Relaxed structures: amorphous SiO2/HfO2 with an oxide layer of 50% Al and 50% Pr

Each slab has the added oxide between SiO2 below and HfO2 above. Learned potentials melted, quenched and relaxed it. DFT then relaxed only its middle, for up to 12 steps.

A slab (Al4Hf24O108Pr4Si24), relaxed in r2SCAN:
164
Lattice="10.5 0 0 0 10.5 0 0 0 30" pbc="T T F"
O 4.485 0.013 5.264
O 4.401 7.62 5.327
O 4.502 2.638 5.811
O 2.312 8.982 5.905
Si 3.951 9.093 5.863
O 3.802 5.15 6.007
Si 5.057 1.201 6.261
O 6.688 1.162 6.426
O 2.048 3.235 6.639
Si 4.222 6.594 6.608
Si 3.596 3.694 6.655
O 0.42 6.954 7.041
Si 1.615 8.083 7.114
O 8.996 0.065 7.313
O 10.227 4.294 7.264
O 4.698 9.013 7.327
O 5.656 6.439 7.35
O 8.428 6.353 7.54
O 2.917 7.122 7.523
Si 7.608 0.792 7.742
Si 0.862 3.185 7.739
O 4.47 0.941 7.779
Si 9.959 5.845 7.78
O 0.477 1.61 7.922
O 0.916 9.347 7.915
Si 10.395 0.1 8.176
O 4.059 3.789 8.203
Si 6.963 6.134 8.242
O 6.933 4.547 8.533
Si 5.059 10.08 8.475
O 8.03 2.126 8.614
O 6.671 10.283 8.641
O 1.39 3.783 9.166
O 10.247 5.832 9.368
Si 7.227 3.248 9.476
O 6.967 7.128 9.541
Si 4.24 3.124 9.65
O 5.754 2.482 9.652
O 4.31 9.814 9.818
O 10.062 10.471 9.768
O 3.268 1.948 10.166
Si 0.862 4.966 10.189
O 2.103 5.999 10.416
O 4.674 6.731 10.504
O 4.286 4.228 10.842
O 7.863 3.15 10.929
Si 6.152 7.27 10.944
Si 3.315 6.476 11.326
Si 0.038 10.466 11.324
Pr 6.391 0.828 11.397
Al 4.066 9.236 11.438
O 1.158 1.154 11.529
O 5.832 8.79 11.537
O 0.32 4.431 11.563
Si 2.735 1.531 11.669
O 2.992 7.96 11.934
O 0.44 9.131 12.035
O 3.705 0.302 12.149
O 9.152 0.531 12.106
O 6.835 6.378 12.088
O 5.42 2.648 12.508
Si 4.15 3.908 12.47
O 2.883 2.865 12.602
O 3.448 5.561 12.71
Pr 9.472 3.123 12.783
O 8.104 8.788 13.325
O 7.105 0.699 13.526
Si 8.461 10.326 13.488
Pr 1.098 7.632 13.648
O 9.496 6.512 13.808
O 5.006 4.399 13.886
Hf 7.517 6.994 13.853
Si 6.04 3.044 14.018
O 7.558 3.463 14.072
O 0.574 2.004 14.348
Al 4.34 6.046 14.536
O 10.383 4.276 14.742
O 5.707 7.155 14.728
O 9.272 0.123 14.816
O 3.173 7.383 14.919
O 5.463 2.062 15.139
Si 1.039 3.275 15.247
O 2.5 4.018 15.235
Al 9.666 5.693 15.431
O 2.459 0.848 15.523
O 0.871 9.066 15.598
O 7.917 5.95 15.682
O 5.321 9.793 15.734
Hf 0.511 0.571 15.941
O 0.587 6.581 15.893
O 4.426 5.441 16.247
Pr 7.333 0.837 16.332
Hf 4.18 0.915 16.3
Hf 4.305 8.183 16.441
Si 3.297 4.365 16.647
O 0.879 2.805 16.799
Si 0.75 7.917 16.765
O 9.395 0.998 17.201
O 6.976 3.154 17.185
O 3.92 2.99 17.276
O 9.537 4.851 17.468
Hf 7.605 5.036 17.461
O 3.589 9.815 17.471
O 2.117 7.828 17.644
O 9.925 8.158 17.627
O 2.279 5.03 17.729
O 1.113 0.205 17.985
O 5.438 0.996 18.024
O 7.364 9.767 18.241
O 7.349 6.84 18.449
O 4.535 7.418 18.368
Hf 0.616 4.003 18.474
Hf 5.526 2.955 18.657
Al 10.109 0.79 18.755
Hf 8.559 8.356 19.015
Hf 2.511 9.838 19.147
O 6.466 4.688 19.196
Hf 2.638 6.625 19.311
O 10.138 2.408 19.475
O 0.722 5.763 19.628
O 4.058 5.181 19.763
Hf 6.188 10.412 19.752
O 6.823 1.858 19.912
Hf 5.736 6.554 19.863
O 9.619 10.016 19.869
O 1.853 3.463 20.021
O 1.676 8.318 20.146
O 4.481 2.549 20.412
O 4.207 10.264 20.42
O 1.722 0.636 20.509
O 6.896 8.431 20.501
O 9.496 7.521 20.759
O 4.015 7.375 21.026
Hf 0.667 2.319 21.279
Hf 3.344 4.028 21.309
Hf 0.269 5.923 21.644
Hf 0.159 9.307 21.578
O 6.637 6.088 21.667
O 6.827 0.251 21.783
Hf 6.012 2.346 21.772
O 2.282 5.621 21.927
Hf 3.185 0.53 22.163
O 10.375 3.955 22.209
Hf 8.048 7.573 22.244
O 10.334 0.787 22.305
O 2.433 2.458 22.335
O 5.067 4.082 22.437
O 7.855 2.662 22.5
O 1.9 9.585 22.466
O 0.813 7.496 22.714
Hf 2.905 7.654 22.718
O 8.99 9.252 22.861
O 4.902 1.273 22.986
O 9.111 5.995 22.95
Hf 8.623 0.911 23.421
O 4.022 9.386 23.418
Hf 5.941 9.838 23.4
Hf 5.709 5.795 23.46
Hf 8.748 4.038 23.635
O 6.507 7.866 23.57
O 3.955 6.527 23.962
O 7.093 4.796 24.434
O 9.346 2.382 24.539
O 7.181 0.219 24.59

A slab (Al4Hf24O108Pr4Si24), relaxed in r2SCAN:
164
Lattice="10.5 0 0 0 10.5 0 0 0 29" pbc="T T F"
O 0.985 2.749 5.208
O 1.237 5.369 5.335
O 4.037 5.784 5.406
O 2.121 0.061 5.582
O 10.129 0.573 5.583
O 2.299 7.861 5.56
O 9.185 4.072 5.791
Si 1.067 1.28 5.917
Si 0.334 4.105 5.905
O 6.572 4.59 5.894
Si 2.515 6.272 5.883
O 8.583 8.67 5.887
O 7.373 2.01 5.97
O 6.233 7.219 5.954
Si 5.492 5.781 6.22
Si 7.741 3.559 6.421
O 6.373 9.893 6.427
Si 1.964 9.177 6.457
Si 9.562 9.841 6.495
Si 7.108 8.425 6.586
Si 7.122 0.737 6.985
O 0.416 9.106 7.007
O 8.574 0.166 7.512
O 1.441 1.63 7.486
O 0.587 4.054 7.506
O 2.531 6.176 7.5
O 5.068 5.57 7.78
O 2.905 9.26 7.783
O 7.752 3.458 8.077
O 3.155 3.699 8.05
O 7.347 8.009 8.146
O 6.284 1.317 8.241
Si 1.657 3.068 8.222
Si 3.575 5.255 8.335
Si 7.158 2.371 9.147
Si 2.805 9.386 9.41
Si 7.832 8.649 9.57
O 1.755 0.057 9.682
O 1.294 2.744 9.743
O 9.175 9.538 9.776
O 8.38 1.635 9.873
O 3.201 5.539 9.888
O 6.642 9.684 9.937
O 4.146 9.957 10.121
O 2.518 8.002 10.21
O 6.201 3.017 10.298
Si 1.387 1.344 10.575
O 7.855 7.438 10.645
Si 9.035 0.407 10.711
O 6.008 5.553 10.875
Si 2.571 6.57 10.991
Si 5.427 9.523 10.967
O 10.472 0.94 11.194
Si 6.513 4.137 11.461
Si 6.617 6.884 11.532
O 5.445 8.001 11.511
O 1.037 6.362 11.575
O 8.124 4.318 11.677
O 2.332 1.682 11.807
O 8.247 0.031 12.014
O 3.459 6.332 12.326
O 5.586 10.45 12.294
Pr 4.366 1.991 12.783
O 5.82 3.741 12.837
Si 8.862 3.905 13.045
O 7.18 6.532 13.027
O 9.216 2.355 13.078
Si 0.437 6.185 13.083
O 10.316 4.665 13.178
Al 7.124 10.272 13.233
O 9.743 7.206 13.491
O 2.883 3.967 13.572
Si 3.172 5.554 13.765
Pr 1.096 2.325 13.868
Si 8.191 7.39 14.016
O 7.616 8.855 14.018
O 1.658 6.266 14.185
O 3.05 0.986 14.276
O 6.921 0.913 14.54
O 8.073 3.918 14.482
Al 8.38 2.05 14.746
O 4.312 5.905 14.825
O 9.866 1.163 15.048
O 7.994 6.774 15.499
Pr 6.277 5.033 15.632
O 1.352 9.864 15.961
Hf 2.974 0.559 16.174
Al 10.289 0.085 16.28
O 1.654 2.173 16.316
Al 6.525 0.659 16.381
O 4.904 1.435 16.415
O 7.814 2.089 16.452
O 9.437 9.096 16.529
Pr 1.321 7.75 16.957
O 6.427 9.285 17.12
O 3.516 9.301 17.334
Hf 8.239 7.809 17.36
O 5.312 4.226 17.579
O 6.474 6.655 17.682
O 3.235 6.668 17.766
O 9.885 6.758 17.812
O 10.115 0.928 17.863
Hf 4.84 7.862 17.922
O 8.237 4.49 18.032
O 1.278 4.61 18.067
O 6.605 1.041 18.16
O 3.003 1.167 18.153
Hf 4.883 2.403 18.337
Hf 1.368 2.576 18.297
Hf 8.265 2.479 18.399
O 1.255 9.101 18.997
O 3.199 3.366 19.126
O 8.349 9.006 19.139
O 10.063 3.167 19.171
Hf 10.003 5.235 19.207
Hf 6.597 5.139 19.262
Hf 2.902 5.336 19.288
O 6.571 3.143 19.422
Hf 3.03 10.155 19.436
Hf 6.631 10.114 19.499
Hf 10.097 10.178 19.479
O 4.875 8.926 19.571
O 4.808 6.138 19.806
O 1.281 1.005 19.945
O 4.787 0.952 19.941
O 8.256 6.156 19.95
O 8.356 0.959 19.954
O 1.235 6.232 19.971
O 3.031 5.02 21.571
O 6.54 5.024 21.567
O 10.037 5.024 21.574
O 3.033 10.268 21.57
O 6.542 10.271 21.567
O 10.043 10.271 21.563
O 3.035 2.292 21.769
O 6.538 2.296 21.759
O 10.036 2.298 21.761
O 3.045 7.545 21.766
O 6.545 7.548 21.758
O 10.048 7.546 21.766
Hf 8.29 1.18 22.048
Hf 1.284 1.178 22.052
Hf 4.788 1.18 22.055
Hf 1.294 6.428 22.06
Hf 4.794 6.431 22.053
Hf 8.294 6.431 22.054
Hf 6.539 3.765 23.149
Hf 6.547 9.013 23.15
Hf 3.036 3.763 23.155
Hf 10.037 3.764 23.154
Hf 3.046 9.013 23.155
Hf 10.047 9.016 23.15
O 1.288 5.053 23.531
O 4.787 5.055 23.521
O 8.285 5.056 23.526
O 1.289 10.302 23.524
O 4.791 10.304 23.523
O 8.299 10.304 23.518
O 1.282 2.611 23.581
O 4.79 2.615 23.58
O 8.286 2.614 23.577
O 1.299 7.861 23.587
O 4.801 7.863 23.581
O 8.294 7.864 23.579

A slab (Al4Hf24O108Pr4Si24), relaxed in r2SCAN:
164
Lattice="10.5 0 0 0 10.5 0 0 0 29" pbc="T T F"
O 3.092 10.142 5.245
O 5.09 1.649 5.263
O 2.459 2.173 5.278
O 7.808 2.2 5.528
O 2.63 7.328 5.552
Si 3.602 1.123 5.748
O 10.441 2.784 5.843
O 6.095 4.151 5.789
O 2.141 4.635 5.936
O 9.418 0.23 6.006
Si 6.279 2.517 5.979
O 0.182 6.115 5.998
Si 3.26 8.761 6.095
Si 1.507 3.139 6.175
Si 9.194 1.832 6.304
Si 1.749 6.162 6.328
O 4.846 8.746 6.319
O 8.343 5.433 6.435
O 9.32 8.074 6.562
O 6.265 6.781 6.735
Si 6.777 5.261 6.78
Si 9.443 6.507 6.934
O 7.219 9.412 6.858
Si 8.832 9.543 6.958
Si 6.088 8.315 7.225
O 3.617 1.126 7.379
O 6.202 2.205 7.578
O 2.619 8.9 7.573
O 1.699 2.822 7.77
O 8.988 1.961 7.929
O 1.749 6.509 7.936
O 6.53 4.688 8.279
Si 3.077 2.262 8.406
O 4.138 3.494 8.506
O 9.324 9.931 8.457
O 9.465 6.393 8.565
Si 2.61 7.685 8.648
Si 5.746 3.326 8.656
O 5.972 8.357 8.858
O 3.969 6.852 8.961
Si 9.259 0.889 9.119
O 2.905 1.647 9.867
Si 5.154 7.42 9.934
O 1.999 8.435 9.902
O 0.102 1.103 10.003
O 6.121 2.836 10.13
O 8.011 0.805 10.16
Si 9.325 6.609 10.2
O 5.95 6.113 10.428
O 8.435 5.386 10.846
O 0.29 6.792 10.895
O 8.61 7.951 10.863
Si 1.211 8.087 11.249
Si 2.862 2.417 11.289
O 4.653 8.171 11.278
O 2.615 3.954 11.387
Si 0.415 0.624 11.533
Si 6.978 5.637 11.574
Si 8.017 0.616 11.744
Si 5.877 2.793 11.711
O 0.55 9.509 11.677
O 4.389 2.157 11.989
O 1.682 1.507 12.093
O 6.338 4.274 12.249
O 9.505 0.954 12.334
O 2.304 7.54 12.321
O 6.94 1.7 12.368
O 7.527 9.693 12.398
Si 8.158 8.123 12.462
O 7.111 6.865 12.636
Si 3.735 8.411 12.647
O 3.332 9.909 12.803
Pr 2.662 5.252 13.344
O 9.14 8.093 13.716
O 0.727 4.649 13.856
O 4.237 7.558 13.94
Pr 3.324 1.185 14.269
O 4.121 3.544 14.285
Pr 7.094 0.661 14.738
O 5.033 0.17 14.969
Al 9.436 8.515 15.429
O 0.36 9.549 15.417
Pr 10.135 3.794 15.511
O 9.286 1.582 15.615
O 8.453 5.264 15.694
Al 4.385 7.116 15.652
O 1.56 1.927 15.801
O 6.607 2.709 15.787
Hf 5.167 4.138 15.806
O 3.155 5.822 15.847
Al 0.243 0.686 15.939
O 5.795 6.06 15.851
O 8.002 9.455 15.933
O 9.299 7.564 16.985
O 4.029 8.123 17.08
O 3.932 3.477 17.246
Hf 7.676 5.973 17.235
O 3.417 0.553 17.547
O 6.225 0.556 17.548
Al 2.375 5.812 17.456
O 0.897 0.376 17.612
O 1.289 4.301 17.55
O 1.477 7.384 17.626
Hf 7.35 2.394 17.675
O 6.4 4.292 17.739
Hf 2.309 2.28 17.808
O 6.623 7.673 17.789
O 9.046 3.433 17.875
Hf 2.439 9.238 17.873
Hf 7.552 9.479 17.911
O 8.576 0.864 18.327
O 3.715 5.826 18.667
O 9.028 5.831 18.876
Hf 10.3 7.447 18.882
Hf 5.015 7.543 19.025
Hf 4.843 0.587 19.083
Hf 4.879 4.136 19.125
Hf 10.357 4.239 19.118
Hf 10.215 0.345 19.21
O 9.084 9.098 19.197
O 0.808 2.307 19.436
O 3.633 2.335 19.409
O 3.725 9.235 19.355
O 6.24 2.353 19.481
O 1.071 9.231 19.523
O 0.978 5.856 19.636
O 6.21 9.411 19.581
O 6.037 5.846 19.677
O 5.044 0.574 21.235
O 10.294 0.579 21.223
O 5.039 4.069 21.237
O 10.29 4.075 21.223
O 5.041 7.565 21.236
O 10.292 7.577 21.225
O 2.323 0.574 21.419
O 7.572 0.572 21.428
O 2.319 4.078 21.421
O 7.566 4.069 21.436
O 2.321 7.577 21.421
O 7.569 7.572 21.431
Hf 1.206 2.325 21.702
Hf 6.455 2.32 21.723
Hf 1.205 5.826 21.705
Hf 6.455 5.821 21.723
Hf 1.206 9.326 21.705
Hf 6.458 9.322 21.719
Hf 3.789 0.573 22.816
Hf 9.047 0.573 22.814
Hf 3.788 4.074 22.817
Hf 9.047 4.071 22.815
Hf 3.788 7.573 22.817
Hf 9.045 7.572 22.815
O 2.643 2.325 23.232
O 5.085 2.32 23.195
O 7.9 2.319 23.248
O 10.342 2.326 23.18
O 2.642 5.827 23.236
O 5.086 5.818 23.196
O 7.901 5.824 23.245
O 10.341 5.824 23.181
O 2.642 9.324 23.239
O 5.084 9.322 23.186
O 7.899 9.324 23.245
O 10.34 9.328 23.18

A slab (Al4Hf24O108Pr4Si24), relaxed in r2SCAN:
164
Lattice="10.5 0 0 0 10.5 0 0 0 29" pbc="T T F"
O 4.387 8.602 5.242
O 2.157 7.042 5.382
O 7.006 9.18 5.407
O 1.742 9.541 5.46
O 4.971 0.527 5.652
O 9.665 8.575 5.669
Si 2.89 8.423 5.817
Si 5.517 9.542 5.959
O 5.868 2.868 6.097
O 2.182 4.626 6.122
O 10.315 5.756 6.062
O 10.125 0.453 6.19
O 7.888 6.806 6.166
Si 8.16 8.385 6.241
O 8.047 4.34 6.266
Si 0.329 9.527 6.279
O 3.144 2.26 6.405
Si 1.388 6 6.359
Si 4.702 1.822 6.563
O 0.4 2.81 6.58
Si 8.85 5.644 6.73
Si 1.938 3.24 6.884
Si 7.188 3.207 6.988
O 8.286 2.009 7.144
Si 9.874 1.693 7.161
O 3.113 8.473 7.434
O 5.635 9.435 7.572
O 8.072 8.752 7.835
O 0.643 9.047 7.817
O 1.496 6.551 7.891
O 4.987 1.571 8.156
O 8.966 5.626 8.354
Si 1.843 8.073 8.359
O 1.97 3.516 8.469
O 6.578 3.609 8.458
O 10.328 1.296 8.646
Si 6.776 9.222 8.699
O 7.364 0.147 9.214
Si 5.493 2.69 9.278
O 10.245 3.884 9.74
Si 1.3 3.525 9.911
Si 9.293 5.193 9.858
O 1.966 8.397 9.97
O 6.362 8.407 10.033
O 4.221 3.187 10.068
Si 10.391 1.094 10.219
O 6.306 1.974 10.542
Si 7.525 0.92 10.615
O 1.211 2.013 10.655
O 8.004 4.701 10.741
O 10.067 6.339 10.65
O 0.067 10.058 10.661
O 8.98 1.569 10.841
O 2.019 4.532 10.903
Si 1.169 9.055 11.277
Si 6.111 9.179 11.457
O 4.637 9.788 11.533
Pr 3.785 1.561 11.683
O 7.266 10.283 11.755
O 3.505 6.421 12.028
Si 2.686 5.081 12.277
Al 0.103 6.294 12.299
O 2.067 10.028 12.303
Si 7.956 4.568 12.355
O 0.766 7.926 12.351
O 6.119 8.119 12.7
O 6.763 5.572 12.876
O 7.908 3.071 12.962
O 3.549 3.936 13.003
O 9.331 5.231 12.978
O 1.357 5.384 13.216
Pr 3.633 8.252 13.165
O 5.375 1.57 13.252
Si 6.747 6.985 13.691
O 2.479 1.717 13.777
Al 1.497 0.299 13.997
O 10.215 0.093 14.106
Hf 6.602 2.221 14.479
Al 3.268 3.093 14.501
O 8.046 7.402 14.478
Pr 9.892 3.785 14.78
O 5.498 6.75 14.764
O 2.419 9.674 15.037
O 7.53 4.181 15.127
O 4.911 3.331 15.238
O 2.696 7.202 15.234
Si 9.892 0.541 15.63
O 2.046 3.807 15.652
Hf 5.907 5.013 15.7
O 0.835 1.335 15.842
O 8.788 1.746 15.864
O 10.405 5.772 15.888
O 6.03 1.069 16.009
Si 2.345 8.521 16.147
Hf 1.821 5.72 16.224
Pr 8.892 7.503 16.58
O 9.632 9.844 16.706
O 4.117 5.527 17.004
O 1.017 8.147 16.98
O 6.826 6.054 17.193
O 3.637 8.585 17.219
O 10.264 3.455 17.348
O 6.756 8.609 17.338
O 7.043 3.45 17.469
Hf 1.529 2.211 17.551
O 3.576 2.756 17.645
Hf 5.588 1.986 17.652
Hf 5.257 7.279 17.734
Al 8.812 2.258 17.846
O 2.096 0.338 18.077
O 1.748 5.526 18.232
O 7.521 1.11 18.345
O 10.271 1.222 18.46
Hf 0.154 9.772 18.645
O 8.916 5.927 18.717
O 5.093 0.435 18.809
Hf 3.652 4.469 18.829
Hf 10.451 4.718 18.943
Hf 7.117 4.829 18.921
Hf 6.979 9.822 18.884
Hf 3.471 9.731 18.968
O 5.273 5.882 19.214
O 8.861 8.933 19.239
O 1.731 3.32 19.382
O 5.346 3.368 19.398
O 8.765 3.394 19.392
O 5.22 8.504 19.397
O 1.762 8.698 19.471
O 0.031 4.558 21.033
O 3.532 4.559 21.035
O 7.034 4.556 21.034
O 0.04 9.809 21.029
O 3.539 9.804 21.03
O 7.033 9.808 21.032
O 0.032 2.033 21.227
O 3.535 2.031 21.221
O 7.03 2.03 21.225
O 0.029 7.282 21.228
O 3.533 7.279 21.231
O 7.037 7.278 21.222
Hf 1.783 3.148 21.514
Hf 8.781 3.148 21.516
Hf 5.282 3.15 21.516
Hf 1.782 8.396 21.513
Hf 5.286 8.396 21.514
Hf 8.782 8.398 21.513
Hf 0.034 0.56 22.614
Hf 3.535 0.56 22.612
Hf 7.032 0.562 22.616
Hf 0.028 5.81 22.619
Hf 3.53 5.81 22.621
Hf 7.033 5.812 22.618
O 1.787 1.706 23.037
O 5.28 1.711 23.044
O 8.781 1.711 23.043
O 1.78 4.514 22.989
O 5.28 4.518 22.991
O 8.78 4.518 22.989
O 1.776 6.957 23.043
O 5.285 6.959 23.041
O 8.779 6.962 23.048
O 1.787 9.765 22.985
O 5.286 9.767 22.987
O 8.787 9.771 22.981

A slab (Al4Hf24O108Pr4Si24), relaxed in r2SCAN:
164
Lattice="10.5 0 0 0 10.5 0 0 0 29" pbc="T T F"
O 2.104 0.169 5.336
O 1.002 2.716 5.274
O 2.278 7.878 5.295
O 9.487 4.816 5.391
O 1.642 5.239 5.402
O 3.65 2.209 5.539
O 10.461 9.365 5.598
Si 0.465 4.179 5.816
Si 2.14 1.703 5.888
Si 1.547 9.244 5.877
O 7.857 9.764 5.944
O 6.905 5.936 6.039
O 4.192 6.049 5.981
Si 2.596 6.413 6
O 9.032 7.354 5.981
O 5.622 3.816 6.138
O 6.033 1.217 6.31
Si 8.516 5.862 6.252
Si 9.152 8.893 6.41
Si 4.952 2.414 6.486
Si 5.515 5.344 6.653
Si 6.982 0.121 7.013
O 0.287 3.91 7.406
O 2.01 1.713 7.524
O 1.738 9.137 7.481
O 2.138 6.531 7.555
O 8.753 5.523 7.816
O 6.092 9.52 7.842
O 8.085 0.843 7.996
O 4.447 2.524 8.037
O 9.304 9.105 8.045
O 5.449 5.414 8.289
O 3.814 0.083 8.404
Si 2.284 7.912 8.377
Si 9.769 4.477 8.506
Si 3.244 1.565 8.566
O 3.886 8.082 8.626
Si 4.805 9.402 8.813
Si 8.841 10.296 9.04
O 0.527 5.129 9.443
O 8.696 4.138 9.713
Si 5.057 5.132 9.825
O 1.588 7.514 9.791
O 9.97 0.613 9.86
O 3.389 5.599 9.992
O 2.806 1.794 10.089
O 8.047 9.372 10.15
Si 1.729 5.919 10.156
O 6.415 5.845 10.405
O 5.22 9.491 10.361
O 8.787 6.772 10.64
O 4.79 3.842 10.729
Si 7.951 5.308 10.684
Si 8.836 8.303 11.128
O 10.317 9.004 11.338
Si 10.278 0.165 11.426
Si 2.686 1.424 11.682
O 1.766 5.406 11.736
Al 3.444 4.448 11.78
O 1.164 0.851 11.875
Si 5.001 9.695 11.951
O 3.704 0.203 12.132
O 7.938 4.636 12.104
O 8.95 0.542 12.305
O 2.963 2.829 12.469
O 4.759 8.228 12.642
O 6.324 10.424 12.55
O 8.213 8.541 12.653
O 4.15 5.558 12.943
Si 7.83 10.114 13.092
Al 0.851 5.832 13.261
O 9.623 6.283 13.348
Al 8.043 5.449 13.623
Si 4.963 6.819 13.553
O 6.533 6.406 13.861
O 1.272 7.366 13.99
O 0.983 4.33 14.125
O 0.199 9.947 14.319
Hf 9.9 8.065 14.525
O 7.951 10.188 14.665
O 8.303 4.127 14.755
O 1.979 1.131 14.937
O 9.94 2.058 14.94
Al 10.034 3.824 15.013
O 4.424 7.233 15.023
Pr 2.976 3.161 15.143
Pr 2.717 9.069 15.097
Si 0.421 0.794 15.214
Pr 7.312 1.999 15.586
O 4.642 10.32 15.572
O 8.67 6.956 15.716
O 5.178 3.102 15.763
Pr 6.396 6.821 16.364
O 0.308 8.229 16.356
O 10.444 4.557 16.549
O 0.286 0.444 16.808
O 3.097 4.338 17.302
Hf 10.097 6.609 17.442
O 3.095 8.961 17.361
O 3.409 1.589 17.52
O 8.595 2.299 17.52
Hf 4.71 10.336 17.469
O 6.077 8.756 17.647
O 6.121 1.461 17.667
O 5.891 4.967 17.733
Hf 4.823 3.216 17.82
O 8.592 5.367 18.118
O 8.832 8.025 18.244
Hf 10.287 9.599 18.163
Hf 9.898 3.655 18.349
O 0.582 5.415 18.834
O 0.794 7.915 18.809
O 8.677 10.398 19.078
Hf 7.515 1.596 19.226
Hf 2.472 4.876 19.151
Hf 2.481 1.458 19.331
Hf 7.137 4.956 19.333
Hf 2.636 8.503 19.275
Hf 7.254 8.731 19.273
O 3.299 6.656 19.398
O 0.953 2.97 19.492
O 3.639 10.306 19.49
O 3.562 3.197 19.598
O 1.006 10.378 19.621
O 6.085 3.193 19.657
O 8.588 3.365 19.816
O 6.481 6.846 19.761
O 6.251 10.404 19.806
O 2.093 1.541 21.407
O 7.34 1.537 21.395
O 2.096 5.039 21.414
O 7.343 5.044 21.398
O 2.093 8.534 21.407
O 7.341 8.536 21.402
O 4.813 1.53 21.595
O 10.069 1.54 21.597
O 4.818 5.033 21.604
O 10.07 5.037 21.601
O 4.817 8.53 21.601
O 10.068 8.538 21.595
Hf 0.686 3.288 21.895
Hf 5.929 3.282 21.879
Hf 0.687 6.787 21.892
Hf 5.935 6.783 21.889
Hf 0.684 10.287 21.887
Hf 5.931 10.283 21.884
Hf 3.349 1.529 22.992
Hf 8.596 1.537 22.981
Hf 3.352 5.03 22.997
Hf 8.596 5.037 22.984
Hf 3.349 8.529 22.992
Hf 8.599 8.537 22.984
O 7.304 3.289 23.346
O 2.057 3.282 23.37
O 4.5 3.277 23.414
O 9.744 3.286 23.416
O 2.057 6.789 23.369
O 4.5 6.779 23.419
O 7.306 6.788 23.363
O 9.746 6.789 23.41
O 2.057 10.286 23.358
O 4.5 10.279 23.417
O 7.305 10.293 23.353
O 9.746 10.287 23.41

A slab (Al4Hf24O108Pr4Si24), relaxed in r2SCAN:
164
Lattice="10.5 0 0 0 10.5 0 0 0 29" pbc="T T F"
O 3.56 4.599 5.209
O 1.228 3.155 5.412
O 5.62 2.829 5.535
O 6.222 5.467 5.463
O 1.014 5.761 5.562
O 0.452 0.403 5.806
O 6.392 0.08 5.92
Si 5.069 4.354 5.856
Si 2.032 4.522 5.861
O 8.871 6.285 5.877
O 6.923 8.059 5.984
O 0.21 8.219 6.067
Si 7.275 6.494 6.218
Si 0.953 1.858 6.373
Si 10.4 6.647 6.363
Si 6.131 1.59 6.487
Si 10.399 9.663 6.739
Si 7.186 9.444 6.799
O 8.786 9.761 6.91
O 2.431 1.623 6.982
O 7.603 1.926 7.046
O 10.278 2.245 7.427
O 4.848 4.446 7.462
O 2.263 4.556 7.473
O 5.017 1.381 7.641
O 8.531 4.134 7.802
O 7.056 6.276 7.81
Si 8.781 2.547 7.934
O 0.083 6.417 7.973
Si 3.51 1.493 8.175
O 0.661 9.747 8.185
O 6.623 9.384 8.334
Si 3.548 4.322 8.432
Si 7.683 5.137 8.741
O 3.064 0.186 8.984
O 3.448 2.837 9.079
Si 9.859 6.821 9.401
O 8.848 8.145 9.379
Si 1.546 10.288 9.429
O 8.722 2.237 9.509
O 3.769 5.387 9.612
O 6.653 4.309 9.661
Si 7.48 9.01 9.678
O 8.786 5.692 9.795
O 0.833 1.079 10.138
O 8.024 10.414 10.197
O 0.565 6.859 10.488
O 1.585 9.189 10.567
Si 8.126 1.384 10.725
O 6.467 8.575 10.877
Si 6.456 3.757 11.181
Si 3.945 4.957 11.183
O 6.848 2.143 11.338
O 4.848 3.591 11.318
Si 1.075 8.011 11.524
Si 0.353 1.467 11.617
O 2.453 4.504 11.55
O 9.242 1.254 11.904
O 0.452 3.047 11.913
O 4.569 6.005 12.165
O 7.183 4.534 12.348
O 10.188 8.342 12.323
O 2.324 7.793 12.535
Si 6.367 8.939 12.484
Si 1.682 3.737 12.684
O 0.94 0.7 12.893
O 3.376 10.268 12.939
O 6.503 10.466 12.963
O 7.552 7.902 13.067
O 5.026 8.278 13.167
Si 3.436 8.717 13.357
Si 9.147 7.92 13.488
O 2.519 2.644 13.582
O 1.267 4.795 13.82
Hf 5.729 1.782 13.91
Pr 6.049 5.816 13.879
Al 2.493 0.873 13.976
O 9.48 6.526 14.195
O 5.153 3.622 14.296
Pr 9.613 1.121 14.422
O 9.205 9.19 14.51
Al 10.332 5.113 14.786
O 9.456 3.574 14.947
O 3.085 8.565 14.926
O 7.339 1.906 15.032
O 4.225 1.174 15.059
O 1.477 0.386 15.409
Pr 3.011 4.143 15.516
O 4.438 5.89 15.812
O 7.499 5.335 16.045
Al 9.539 9.007 16.2
Al 2.042 9.155 16.158
O 0.802 5.304 16.251
Hf 8.001 3.414 16.37
O 0.563 8.242 16.543
O 9.685 0.203 16.599
O 8.382 8.377 17.273
Pr 4.403 1.168 17.428
O 2.384 2.485 17.43
O 6.253 2.685 17.413
O 9.714 2.58 17.462
O 2.734 7.744 17.573
O 5.974 7.835 17.596
O 2.455 10.224 17.59
Hf 0.697 0.987 17.65
Hf 4.418 6.533 17.664
Hf 7.652 6.462 17.77
Hf 1.021 6.391 17.883
O 2.961 5.115 18.07
O 9.618 6.654 18.337
O 8.126 4.462 18.357
O 5.837 5.4 18.588
O 0.403 10.065 19.024
O 4.531 10.093 19.139
Hf 2.416 3.542 19.188
Hf 6.269 3.552 19.201
O 0.722 4.731 19.199
Hf 9.407 8.692 19.195
Hf 9.618 3.457 19.257
Hf 2.679 8.936 19.252
Hf 6.181 8.934 19.316
O 7.838 9.951 19.358
O 4.345 2.67 19.514
O 0.841 2.176 19.606
O 7.661 7.386 19.748
O 1.041 7.63 19.694
O 4.238 7.565 19.71
O 7.866 2.429 19.809
O 2.571 3.46 21.366
O 6.074 3.463 21.363
O 9.565 3.466 21.368
O 2.587 8.709 21.36
O 6.081 8.712 21.36
O 9.573 8.714 21.366
O 2.576 0.934 21.555
O 6.08 0.937 21.554
O 9.578 0.936 21.558
O 2.58 6.182 21.559
O 6.08 6.184 21.562
O 9.58 6.188 21.569
Hf 0.827 2.05 21.849
Hf 4.328 2.051 21.844
Hf 7.828 2.055 21.847
Hf 0.832 7.297 21.849
Hf 4.331 7.3 21.846
Hf 7.828 7.303 21.852
Hf 2.582 9.962 22.944
Hf 6.081 9.965 22.944
Hf 9.579 9.966 22.949
Hf 2.578 4.713 22.952
Hf 6.076 4.714 22.952
Hf 9.575 4.715 22.956
O 0.821 3.418 23.322
O 4.327 3.42 23.319
O 7.821 3.421 23.324
O 0.837 8.668 23.316
O 4.335 8.671 23.317
O 7.825 8.673 23.324
O 0.83 0.609 23.375
O 4.329 0.613 23.369
O 7.831 0.615 23.372
O 0.831 5.86 23.381
O 4.326 5.863 23.377
O 7.826 5.865 23.381
